Relaxed structures: Pm-3m Ca3BiN(110) on Pa-3 PtP2(110)

3 cells of Ca3BiN(110) on 2 of PtP2(110), with [1-11] along [1-10]; the film is strained by −4.4% and −4.4% in the plane and +2.0% along its normal. The learned potential PET-MAD placed the film on the substrate, for up to three pairs of terminations. DFT then relaxed up to 6 Å on each side of the interface, with the rest of the substrate held and the rest of the film rigid, and the same atoms of each slab alone.

The interface (21 Bi, 63 Ca, 21 N, 88 P and 44 Pt atoms), relaxed in r2SCAN+rVV10:
237
Lattice="0 8.0792 0 -11.4257 0 0 0 0 60.48" pbc="T T F"
P -7.868 0.915 6.717
P -2.155 0.915 6.717
P -9.217 4.768 7.43
P -3.504 4.768 7.43
Pt -5.82 0.213 7.685
Pt -0.107 0.213 7.685
P -7.837 3.023 7.66
P -2.124 3.023 7.66
Pt -11.379 3.969 7.717
Pt -5.666 3.969 7.717
P -9.229 0.078 8.321
P -3.516 0.078 8.321
P -6.346 6.109 8.494
P -0.633 6.109 8.494
Pt -8.551 6.041 9.448
Pt -2.838 6.041 9.448
P -10.765 2.872 9.599
P -5.052 2.872 9.599
P -6.367 1.165 9.669
P -0.654 1.165 9.669
Pt -8.584 2.008 9.695
Pt -2.871 2.008 9.695
P -10.809 6.07 10.338
P -5.096 6.07 10.338
P -7.946 4.07 10.686
P -2.233 4.07 10.686
P -7.949 7.157 11.546
P -2.236 7.157 11.546
P -9.209 0.841 11.621
P -3.496 0.841 11.621
Pt -5.715 4.056 11.561
Pt -0.002 4.056 11.561
Pt -5.714 8.055 11.587
Pt -0.001 8.055 11.587
P -9.197 4.04 12.463
P -3.484 4.04 12.463
P -6.341 2.02 12.707
P -0.628 2.02 12.707
Pt -8.569 2.02 13.595
Pt -2.856 2.02 13.595
P -6.341 5.171 13.595
P -0.628 5.171 13.595
Pt -8.569 6.059 13.595
Pt -2.856 6.059 13.595
P -10.798 6.947 13.595
P -5.085 6.947 13.595
P -10.798 2.02 14.483
P -5.085 2.02 14.483
P -7.941 0 14.727
P -2.228 0 14.727
Pt -5.713 0 15.615
Pt 0 0 15.615
P -7.941 3.152 15.615
P -2.228 3.152 15.615
Pt -5.713 4.04 15.615
Pt 0 4.04 15.615
P -9.197 4.928 15.615
P -3.484 4.928 15.615
P -9.197 0 16.503
P -3.484 0 16.503
P -6.341 6.059 16.747
P -0.628 6.059 16.747
P -6.341 1.132 17.635
P -0.628 1.132 17.635
Pt -8.569 2.02 17.635
Pt -2.856 2.02 17.635
P -10.798 2.908 17.635
P -5.085 2.908 17.635
Pt -8.569 6.059 17.635
Pt -2.856 6.059 17.635
P -10.798 6.059 18.523
P -5.085 6.059 18.523
P -7.941 4.04 18.766
P -2.228 4.04 18.766
Pt -5.713 0 19.655
Pt 0 0 19.655
P -9.197 0.888 19.655
P -3.484 0.888 19.655
Pt -5.713 4.04 19.655
Pt 0 4.04 19.655
P -7.941 7.191 19.655
P -2.228 7.191 19.655
P -9.197 4.04 20.543
P -3.484 4.04 20.543
P -6.341 2.02 20.786
P -0.628 2.02 20.786
Pt -8.569 2.02 21.674
Pt -2.856 2.02 21.674
P -6.341 5.171 21.674
P -0.628 5.171 21.674
Pt -8.569 6.059 21.674
Pt -2.856 6.059 21.674
P -10.798 6.947 21.674
P -5.085 6.947 21.674
P -10.798 2.02 22.562
P -5.085 2.02 22.562
P -7.941 0 22.806
P -2.228 0 22.806
P -7.939 3.174 23.682
P -2.216 3.174 23.667
Pt -5.71 4.06 23.678
Pt 0 4.053 23.684
P -3.476 4.947 23.722
P -9.195 4.952 23.725
Pt -5.716 8.064 23.704
Pt -0.004 8.067 23.708
P -3.487 8.04 24.576
P -9.209 8.057 24.585
P -6.335 6.047 24.897
P -0.633 6.038 24.905
Pt -2.849 2.011 25.613
P -5.073 2.894 25.607
P -6.39 1.2 25.671
P -0.65 1.166 25.705
Pt -8.58 2.038 25.652
P -10.778 2.914 25.661
Pt -8.577 6.044 25.781
Pt -2.886 6.059 25.806
P -10.783 5.907 26.735
P -5.075 5.983 26.741
P -7.868 4.004 26.954
P -2.197 3.946 27.064
Pt -0.055 7.973 27.542
Pt -5.763 8.072 27.52
P -9.344 0.827 27.562
P -3.61 0.934 27.566
Pt -5.648 3.874 27.585
Pt -11.334 3.885 27.731
P -2.252 7.235 27.903
P -7.907 7.254 27.869
P -3.633 3.025 28.56
P -9.964 2.47 28.954
Ca -8.643 4.935 29.639
Ca -1.268 2.052 29.891
Ca -4.567 7.203 30.022
Ca -0.43 5.229 30.723
Ca -7.849 7.735 30.922
Ca -4.099 2.35 31.301
N -5.773 0.659 31.443
N -9.68 6.15 31.355
Bi -9.749 2.217 31.546
N -1.957 3.532 31.52
Bi -5.996 4.879 31.497
Bi -2.102 7.75 31.755
Ca -6.853 2.152 33.066
Ca -8.816 4.942 33.127
Ca -2.987 4.959 33.076
Ca -10.669 7.53 33.053
Ca -1.134 2.32 33.268
Ca -5.006 7.595 33.273
N -7.811 3.515 34.911
Ca -5.897 4.862 34.887
N -0.149 0.863 34.966
Ca -9.693 2.187 35.031
Bi -4.007 2.217 34.979
Bi -0.167 4.907 35.02
N -3.995 6.229 34.992
Bi -7.825 7.585 34.965
Ca -2.083 7.599 34.954
Ca -6.851 2.195 36.701
Ca -1.139 2.195 36.701
Ca -8.756 4.888 36.701
Ca -3.043 4.888 36.701
Ca -10.66 7.581 36.701
Ca -4.947 7.581 36.701
N -5.899 0.848 38.46
Bi -9.708 2.195 38.46
Ca -3.995 2.195 38.46
N -2.091 3.541 38.46
Bi -5.899 4.888 38.46
Ca -0.186 4.888 38.46
N -9.708 6.234 38.46
Ca -7.803 7.581 38.46
Bi -2.091 7.581 38.46
Ca -6.851 2.195 40.22
Ca -1.139 2.195 40.22
Ca -8.756 4.888 40.22
Ca -3.043 4.888 40.22
Ca -10.66 7.581 40.22
Ca -4.947 7.581 40.22
N -0.186 0.848 41.979
Ca -9.708 2.195 41.979
Bi -3.995 2.195 41.979
N -7.803 3.541 41.979
Ca -5.899 4.888 41.979
Bi -0.186 4.888 41.979
N -3.995 6.234 41.979
Bi -7.803 7.581 41.979
Ca -2.091 7.581 41.979
Ca -6.851 2.195 43.738
Ca -1.139 2.195 43.738
Ca -8.756 4.888 43.738
Ca -3.043 4.888 43.738
Ca -10.66 7.581 43.738
Ca -4.947 7.581 43.738
N -5.899 0.848 45.498
Bi -9.708 2.195 45.498
Ca -3.995 2.195 45.498
N -2.091 3.541 45.498
Bi -5.899 4.888 45.498
Ca -0.186 4.888 45.498
N -9.708 6.234 45.498
Ca -7.803 7.581 45.498
Bi -2.091 7.581 45.498
Ca -6.851 2.195 47.257
Ca -1.139 2.195 47.257
Ca -8.756 4.888 47.257
Ca -3.043 4.888 47.257
Ca -10.66 7.581 47.257
Ca -4.947 7.581 47.257
N -0.184 0.844 48.981
Ca -9.706 2.191 49.005
Bi -4.016 2.223 48.978
N -7.801 3.537 48.981
Ca -5.897 4.884 49.005
Bi -0.208 4.916 48.978
N -3.992 6.23 48.981
Bi -7.825 7.609 48.978
Ca -2.088 7.577 49.005
Ca -1.183 2.254 50.652
Ca -8.8 4.947 50.652
Ca -4.991 7.64 50.652
Ca -6.878 2.234 50.862
Ca -3.07 4.927 50.862
Ca -10.687 7.62 50.862
Bi -9.749 2.25 52.427
Bi -5.941 4.943 52.427
Bi -2.132 7.636 52.427
N -5.812 0.722 52.525
N -2.003 3.415 52.525
N -9.62 6.109 52.525
Ca -4.11 2.356 52.654
Ca -0.301 5.049 52.654
Ca -7.918 7.742 52.654
Ca -1.017 2.018 53.896
Ca -8.634 4.711 53.896
Ca -4.825 7.404 53.896

The strained slab of Pm-3m Ca3BiN(110) alone (21 Bi, 63 Ca and 21 N atoms), relaxed in r2SCAN+rVV10:
105
Lattice="0 8.0792 0 -11.4257 0 0 0 0 38.4" pbc="T T F"
Ca -0.763 2.167 7.287
Ca -8.38 4.86 7.287
Ca -4.572 7.553 7.287
Ca -3.875 2.529 8.54
Ca -0.067 5.222 8.54
Ca -7.684 7.915 8.539
N -5.571 0.886 8.641
N -1.762 3.579 8.641
N -9.379 6.272 8.641
Bi -9.517 2.427 8.741
Bi -5.708 5.12 8.74
Bi -1.899 7.814 8.741
Ca -6.654 2.418 10.319
Ca -2.845 5.112 10.319
Ca -10.462 7.805 10.319
Ca -0.951 2.434 10.517
Ca -8.568 5.127 10.517
Ca -4.76 7.82 10.517
N -11.382 1.025 12.169
Ca -9.479 2.375 12.179
Bi -3.788 2.407 12.162
N -7.573 3.718 12.169
Bi -11.405 5.1 12.162
Ca -5.67 5.067 12.179
N -3.764 6.411 12.169
Bi -7.597 7.793 12.162
Ca -1.862 7.761 12.179
Ca -6.625 2.378 13.921
Ca -0.912 2.378 13.921
Ca -8.529 5.071 13.921
Ca -2.816 5.071 13.921
Ca -10.434 7.764 13.921
Ca -4.721 7.764 13.921
N -5.673 1.032 15.68
Bi -9.481 2.378 15.68
Ca -3.769 2.378 15.68
N -1.864 3.725 15.68
Ca -11.386 5.071 15.68
Bi -5.673 5.071 15.68
N -9.481 6.418 15.68
Ca -7.577 7.764 15.68
Bi -1.864 7.764 15.68
Ca -6.625 2.378 17.439
Ca -0.912 2.378 17.439
Ca -8.529 5.071 17.439
Ca -2.816 5.071 17.439
Ca -10.434 7.764 17.439
Ca -4.721 7.764 17.439
N -11.386 1.032 19.199
Ca -9.481 2.378 19.199
Bi -3.769 2.378 19.199
N -7.577 3.725 19.199
Bi -11.386 5.071 19.199
Ca -5.673 5.071 19.199
N -3.769 6.418 19.199
Bi -7.577 7.764 19.199
Ca -1.864 7.764 19.199
Ca -6.625 2.378 20.958
Ca -0.912 2.378 20.958
Ca -8.529 5.071 20.958
Ca -2.816 5.071 20.958
Ca -10.434 7.764 20.958
Ca -4.721 7.764 20.958
N -5.673 1.032 22.718
Bi -9.481 2.378 22.718
Ca -3.769 2.378 22.718
N -1.864 3.725 22.718
Ca -11.386 5.071 22.718
Bi -5.673 5.071 22.718
N -9.481 6.418 22.718
Ca -7.577 7.764 22.718
Bi -1.864 7.764 22.718
Ca -6.625 2.378 24.477
Ca -0.912 2.378 24.477
Ca -8.529 5.071 24.477
Ca -2.816 5.071 24.477
Ca -10.434 7.764 24.477
Ca -4.721 7.764 24.477
N -11.383 1.028 26.201
Ca -9.479 2.374 26.224
Bi -3.79 2.406 26.198
N -7.574 3.721 26.201
Bi -11.407 5.099 26.198
Ca -5.671 5.067 26.224
N -3.766 6.414 26.201
Bi -7.599 7.793 26.198
Ca -1.862 7.76 26.224
Ca -0.956 2.437 27.872
Ca -8.573 5.13 27.872
Ca -4.765 7.824 27.872
Ca -6.652 2.418 28.082
Ca -2.843 5.111 28.082
Ca -10.46 7.804 28.082
Bi -9.523 2.434 29.647
Bi -5.714 5.127 29.647
Bi -1.905 7.82 29.647
N -5.585 0.906 29.744
N -1.777 3.599 29.744
N -9.394 6.292 29.744
Ca -3.883 2.539 29.874
Ca -0.075 5.232 29.874
Ca -7.692 7.926 29.874
Ca -0.79 2.201 31.116
Ca -8.408 4.895 31.116
Ca -4.599 7.588 31.116
